CuGeAlAs2 (Pmmm)

CuGeAlAs2 was derived from CuPbAlAs2 (Pmmm; itself a randomly generated crystal) by replacing Pb by Ge.

Method
We optimised the atoms and lattice with plane-wave PBE in GPAW, keeping the symmetry. For comparison we relaxed it with the machine-learned potential SevenNet-l3i5 and LDA (VASP).

Computing times, on virtual CPUs of a shared Intel Xeon (Granite Rapids) server
Method | k-points | One run
PBE (GPAW) | 10×7×5 | 48 s on 2 CPUs
LDA (VASP) | 10×7×5 | not given
SevenNet-l3i5 | n/a | under 1 s on 1 CPU
One run is the wall time to compute the 5-atom cell from scratch, at fixed geometry with those k-points, plus any analysis of its bands, orbitals and charges, which differs between methods.

The cell's proportions changed by 49% as it relaxed. A machine-learned potential finds that this structure, once disturbed, distorts and gains at least 155 meV per atom. The density of states is a broadened average over interpolated bands, and can be 20% or more from the value at the Fermi level itself. In a related crystal, the density of states at E_F still moved on a denser k-mesh.

Structure
Orthorhombic, Pmmm (No. 47), with a = 3.664 Å, b = 3.798 Å, c = 7.324 Å
Al 1f (1/2, 1/2, 0)
Cu 1h (1/2, 1/2, 1/2)
As 2s (1/2, 0, 0.234)
Ge 1c (0, 0, 1/2)

Properties
Formation energy (eV/atom): PBE gives 0.224, SevenNet-l3i5 gives 0.190, LDA gives 0.228
Volume per atom (Å³): PBE gives 20.38, SevenNet-l3i5 gives 20.75, LDA gives 19.05
Density of states at E_F (states/eV per atom): PBE gives 0.43, LDA gives 0.42

It has no band gap in PBE.

Stability
At 0 K, SevenNet-l3i5 finds it unstable, with imaginary vibration at the zone centre (down to 49i cm⁻¹). In PBE it is unstable against its elements.